Relaxed structures from a DFT study of rutile TiO2 with 1 Al for Ti and 1 interstitial H in 8 formula units; lowest arrangement found, (110) film at +2% biaxial strain

They can include metastable forms, forms that only their symmetry keeps from distorting, and reference structures, such as a clean host or a free molecule. Many lattices were held, and may come from another functional. Learned potentials proposed many of the starting structures, and made any amorphous part.

A crystal, started in the rutile structure (1 Al, 1 H, 16 O and 7 Ti atoms), relaxed in PBEsol while clamped as a (110) film:
25
Lattice="4.5961 4.5315 -0.0032 4.707 -4.5826 -0.005 -4.6542 0.0164 -5.983" pbc="T T T"
O -1.457 -1.348 -5.969
O 1.518 -3.163 -5.925
O 3.09 -1.208 -5.876
H 2.483 -0.418 -5.867
O 1.468 1.272 -5.947
Ti 2.404 2.194 -4.551
O -0.92 0.95 -4.48
O 0.816 3.642 -4.483
Al 2.324 -2.294 -4.435
O 0.869 -0.948 -4.413
O 3.768 0.935 -4.432
Ti -0.003 -0.091 -3.084
Ti 4.7 -0.069 -3.051
O 1.494 -3.217 -2.982
O 3.222 -1.39 -2.992
O 1.385 1.37 -2.982
O 3.115 3.191 -2.95
Ti 2.464 -2.375 -1.576
Ti 2.15 2.262 -1.587
O 0.889 -0.923 -1.474
O 5.5 -0.93 -1.471
O 3.832 -3.647 -1.429
O 3.717 0.965 -1.447
Ti 0.214 0.024 -0.06
Ti 4.505 0.114 -0.036

A crystal, started in the rutile structure (1 Al, 1 H, 16 O and 7 Ti atoms), relaxed in r2SCAN+rVV10 while clamped as a (110) film:
25
Lattice="4.5849 4.5293 0.0007 4.6979 -4.579 -0.0045 -4.6429 0.0176 -6.0007" pbc="T T T"
O -1.451 -1.342 -5.994
Ti -0.155 0.136 -5.988
O 1.457 1.29 -5.976
O 1.515 -3.154 -5.938
O 3.09 -1.219 -5.893
H 2.493 -0.443 -5.893
Ti 2.395 2.197 -4.566
O 3.759 0.933 -4.467
O -0.926 0.961 -4.496
O 0.819 3.644 -4.489
Al 2.315 -2.286 -4.445
O 0.863 -0.931 -4.444
Ti 0.014 -0.105 -3.053
O 1.484 -3.2 -3.005
O 3.206 -1.379 -3.012
Ti 4.674 -0.067 -3.016
O 1.391 1.365 -2.992
O 3.12 3.185 -2.965
Ti 2.455 -2.384 -1.584
Ti 2.155 2.255 -1.59
O 0.879 -0.913 -1.475
O 5.502 -0.932 -1.492
O 3.717 0.954 -1.458
O 3.82 -3.644 -1.449
Ti 0.217 0.03 -0.016

A crystal, started in the rutile structure (1 Al, 1 H, 16 O and 7 Ti atoms), relaxed in LDA while clamped as a (110) film:
25
Lattice="4.5536 4.4853 0.0005 4.6797 -4.5259 -0.0045 -4.6177 0.0135 -5.9415" pbc="T T T"
O -1.451 -1.325 -5.935
O 1.475 1.239 -5.912
O -3.157 1.394 -5.876
O 3.06 -1.172 -5.843
H 2.454 -0.373 -5.845
Ti 2.38 2.178 -4.506
Al 2.307 -2.251 -4.405
O 0.85 -0.933 -4.401
O 3.751 0.933 -4.414
O -0.911 0.954 -4.446
O 0.803 3.585 -4.447
O 1.489 -3.18 -2.967
O 3.19 -1.354 -2.976
Ti -0.003 -0.084 -3.037
Ti 4.657 -0.055 -2.999
O 1.386 1.343 -2.968
O 3.087 3.161 -2.929
Ti 2.446 -2.342 -1.561
Ti 2.14 2.226 -1.562
O 0.878 -0.925 -1.464
O 5.46 -0.928 -1.462
O 3.822 -3.598 -1.433
O 3.7 0.957 -1.443
Ti 0.208 0.012 -0.034
Ti 4.479 0.106 -0.005
